Relaxed structures: P3121 Te(10-10) on Pnma PbCl2(100)

3 cells of Te(10-10) on 2 of PbCl2(100), with [1-210] along [010]; the film is strained by +1.5% and +1.3% in the plane and −1.7% along its normal. The learned potential PET-MAD placed the film on the substrate, for up to three pairs of terminations. DFT then relaxed up to 6 Å on each side of the interface, with the rest of the substrate held and the rest of the film rigid, and the same atoms of each slab alone.

The interface (Cl40Pb20Te54), relaxed in r2SCAN+rVV10:
114
Lattice="4.524 0 0 0 18.1091 0 0 0 57.6" pbc="T T F"
Cl 1.135 4.573 6.6
Cl 1.135 13.627 6.6
Pb 3.393 3.667 7.952
Pb 3.393 12.722 7.952
Cl 3.389 5.844 9.464
Cl 3.389 14.898 9.464
Cl 1.141 2.896 9.933
Cl 1.141 11.95 9.933
Cl 1.13 8.431 10.625
Cl 1.13 17.486 10.625
Pb 1.129 5.373 11.431
Pb 1.129 14.428 11.431
Pb 3.372 0.805 11.702
Pb 3.372 9.86 11.702
Cl 3.388 3.852 12.412
Cl 3.388 12.906 12.412
Cl 3.393 7.586 13.322
Cl 3.393 16.64 13.322
Cl 1.131 1.469 13.648
Cl 1.131 10.523 13.648
Cl 1.131 5.206 14.562
Cl 1.131 14.261 14.562
Pb 1.131 8.178 15.286
Pb 1.131 17.233 15.286
Pb 3.393 3.651 15.468
Pb 3.393 12.705 15.468
Cl 3.393 0.679 16.192
Cl 3.393 9.733 16.192
Cl 3.393 5.996 17.105
Cl 3.393 15.05 17.105
Cl 1.131 3.058 17.432
Cl 1.131 12.113 17.432
Cl 1.131 8.376 18.345
Cl 1.131 17.43 18.345
Pb 1.131 5.404 19.069
Pb 1.131 14.458 19.069
Pb 3.393 0.876 19.251
Pb 3.393 9.931 19.251
Cl 3.393 3.848 19.975
Cl 3.393 12.903 19.975
Cl 3.393 7.586 20.889
Cl 3.393 16.64 20.889
Cl 1.135 1.465 21.208
Cl 1.132 10.511 21.264
Cl 1.12 14.192 22.108
Cl 1.138 5.251 22.193
Pb 1.144 17.3 22.792
Pb 1.134 8.23 22.861
Pb 3.379 12.701 23.115
Pb 3.403 3.626 23.15
Cl 3.402 0.554 23.877
Cl 3.393 9.633 23.973
Cl 3.371 15.257 24.447
Cl 1.15 2.856 24.856
Cl 3.387 5.781 25.019
Cl 1.121 12.443 25.179
Pb 1.132 14.819 26.402
Pb 1.22 4.643 26.858
Cl 3.445 3.171 27.69
Cl 3.368 14.075 27.841
Te 2.591 17.623 29.863
Te 2.549 5.652 29.986
Te 2.639 11.613 29.997
Te 0.923 1.546 30.816
Te 0.886 7.685 30.941
Te 0.935 13.636 30.925
Te 2.645 3.525 31.899
Te 2.687 15.658 31.89
Te 2.665 9.656 31.983
Te 0.398 5.604 33.727
Te 0.427 11.654 33.729
Te 0.424 17.684 33.724
Te 3.182 1.577 34.734
Te 3.182 7.613 34.734
Te 3.182 13.65 34.734
Te 0.427 3.581 35.733
Te 0.427 9.618 35.733
Te 0.427 15.654 35.733
Te 2.682 5.602 37.514
Te 2.682 11.638 37.514
Te 2.682 17.675 37.514
Te 0.92 1.577 38.536
Te 0.92 7.613 38.536
Te 0.92 13.65 38.536
Te 2.689 3.581 39.535
Te 2.689 9.618 39.535
Te 2.689 15.654 39.535
Te 0.42 5.602 41.316
Te 0.42 11.638 41.316
Te 0.42 17.675 41.316
Te 3.182 1.577 42.339
Te 3.182 7.613 42.339
Te 3.182 13.65 42.339
Te 0.427 3.581 43.338
Te 0.427 9.618 43.338
Te 0.427 15.654 43.338
Te 2.682 5.602 45.119
Te 2.682 11.638 45.119
Te 2.682 17.675 45.119
Te 0.92 1.577 46.142
Te 0.92 7.613 46.142
Te 0.92 13.65 46.142
Te 2.68 3.583 47.12
Te 2.68 9.62 47.12
Te 2.68 15.656 47.12
Te 0.418 5.623 48.963
Te 0.418 11.659 48.963
Te 0.418 17.695 48.963
Te 3.207 1.578 50.068
Te 3.207 7.614 50.068
Te 3.207 13.651 50.068
Te 0.344 3.611 50.955
Te 0.344 9.647 50.955
Te 0.344 15.684 50.955

The strained slab of P3121 Te(10-10) alone (Te54), relaxed in r2SCAN+rVV10:
54
Lattice="4.524 0 0 0 18.1091 0 0 0 34.56" pbc="T T F"
Te 2.621 5.595 6.784
Te 2.621 11.63 6.783
Te 2.62 17.667 6.785
Te 0.94 1.587 7.711
Te 0.941 7.622 7.712
Te 0.94 13.656 7.712
Te 2.694 3.594 8.755
Te 2.693 9.63 8.756
Te 2.693 15.664 8.755
Te 0.429 5.624 10.573
Te 0.429 11.661 10.573
Te 0.429 17.697 10.572
Te 3.193 1.59 11.579
Te 3.193 7.626 11.579
Te 3.193 13.662 11.579
Te 0.437 3.594 12.578
Te 0.437 9.63 12.578
Te 0.437 15.667 12.578
Te 2.692 5.614 14.359
Te 2.692 11.651 14.359
Te 2.692 17.687 14.359
Te 0.931 1.59 15.382
Te 0.931 7.626 15.382
Te 0.931 13.662 15.382
Te 2.699 3.594 16.381
Te 2.699 9.63 16.381
Te 2.699 15.667 16.381
Te 0.43 5.614 18.161
Te 0.43 11.651 18.161
Te 0.43 17.687 18.161
Te 3.193 1.59 19.184
Te 3.193 7.626 19.184
Te 3.193 13.662 19.184
Te 0.437 3.594 20.183
Te 0.437 9.63 20.183
Te 0.437 15.667 20.183
Te 2.692 5.614 21.964
Te 2.692 11.651 21.964
Te 2.692 17.687 21.964
Te 0.931 1.59 22.987
Te 0.931 7.626 22.987
Te 0.931 13.662 22.987
Te 2.69 3.596 23.965
Te 2.69 9.632 23.965
Te 2.69 15.669 23.965
Te 0.429 5.635 25.808
Te 0.429 11.672 25.808
Te 0.429 17.708 25.808
Te 3.217 1.591 26.913
Te 3.217 7.627 26.913
Te 3.217 13.663 26.913
Te 0.354 3.624 27.8
Te 0.354 9.66 27.8
Te 0.354 15.696 27.8

The interface (Cl40Pb20Te54), relaxed in r2SCAN+rVV10:
114
Lattice="4.524 0 0 0 18.1091 0 0 0 56" pbc="T T F"
Cl 3.401 5.973 6.757
Cl 3.401 15.028 6.757
Cl 1.135 8.734 7.604
Cl 1.135 17.789 7.604
Pb 1.153 5.901 8.423
Pb 1.153 14.956 8.423
Pb 3.387 0.974 8.88
Pb 3.387 10.028 8.88
Cl 3.391 3.805 9.4
Cl 3.391 12.86 9.4
Cl 3.395 7.614 10.362
Cl 3.395 16.669 10.362
Cl 1.133 1.461 10.777
Cl 1.133 10.516 10.777
Cl 1.13 5.219 11.655
Cl 1.13 14.273 11.655
Pb 1.131 8.178 12.367
Pb 1.131 17.233 12.367
Pb 3.393 3.651 12.549
Pb 3.393 12.705 12.549
Cl 3.393 0.679 13.273
Cl 3.393 9.733 13.273
Cl 3.393 5.996 14.186
Cl 3.393 15.05 14.186
Cl 1.131 3.058 14.513
Cl 1.131 12.113 14.513
Cl 1.131 8.376 15.426
Cl 1.131 17.43 15.426
Pb 1.131 5.404 16.15
Pb 1.131 14.458 16.15
Pb 3.393 0.876 16.332
Pb 3.393 9.931 16.332
Cl 3.393 3.848 17.056
Cl 3.393 12.903 17.056
Cl 3.393 7.586 17.97
Cl 3.393 16.64 17.97
Cl 1.131 1.469 18.296
Cl 1.131 10.523 18.296
Cl 1.131 5.206 19.209
Cl 1.131 14.261 19.209
Pb 1.131 8.178 19.933
Pb 1.131 17.233 19.933
Pb 3.387 3.608 20.019
Pb 3.407 12.645 20.026
Cl 3.391 0.663 20.834
Cl 3.398 9.735 20.826
Cl 3.374 5.956 21.641
Cl 3.421 15.012 21.67
Cl 1.123 3.046 22.055
Cl 1.134 12.097 22.08
Cl 1.141 8.306 23.01
Cl 1.133 17.378 23.11
Pb 1.086 5.444 23.543
Pb 1.182 14.513 23.541
Pb 3.315 1.396 23.95
Pb 3.671 10.376 23.999
Cl 3.345 4.19 24.78
Cl 3.463 13.198 24.807
Cl 1.084 1.688 25.561
Cl 1.335 10.343 25.662
Te 4.442 6.016 28.165
Te 4.31 12.066 28.197
Te 4.409 18.024 28.21
Te 2.738 1.981 29.097
Te 2.753 8.043 29.08
Te 2.618 14.069 29.15
Te 4.491 3.979 30.129
Te 4.492 10.053 30.147
Te 4.391 16.055 30.202
Te 2.216 6.016 31.962
Te 2.216 12.051 31.965
Te 2.216 18.089 31.954
Te 0.46 1.981 32.968
Te 0.46 8.018 32.968
Te 0.46 14.054 32.968
Te 2.228 3.986 33.967
Te 2.228 10.022 33.967
Te 2.228 16.058 33.967
Te 4.483 6.006 35.748
Te 4.483 12.043 35.748
Te 4.483 18.079 35.748
Te 2.722 1.981 36.771
Te 2.722 8.018 36.771
Te 2.722 14.054 36.771
Te 4.49 3.986 37.77
Te 4.49 10.022 37.77
Te 4.49 16.058 37.77
Te 2.221 6.006 39.551
Te 2.221 12.043 39.551
Te 2.221 18.079 39.551
Te 0.46 1.981 40.573
Te 0.46 8.018 40.573
Te 0.46 14.054 40.573
Te 2.228 3.986 41.573
Te 2.228 10.022 41.573
Te 2.228 16.058 41.573
Te 4.483 6.006 43.353
Te 4.483 12.043 43.353
Te 4.483 18.079 43.353
Te 2.722 1.981 44.376
Te 2.722 8.018 44.376
Te 2.722 14.054 44.376
Te 4.481 3.988 45.354
Te 4.481 10.024 45.354
Te 4.481 16.061 45.354
Te 2.22 6.027 47.198
Te 2.22 12.063 47.198
Te 2.22 18.1 47.198
Te 0.484 1.982 48.302
Te 0.484 8.019 48.302
Te 0.484 14.055 48.302
Te 2.145 4.015 49.189
Te 2.145 10.052 49.189
Te 2.145 16.088 49.189
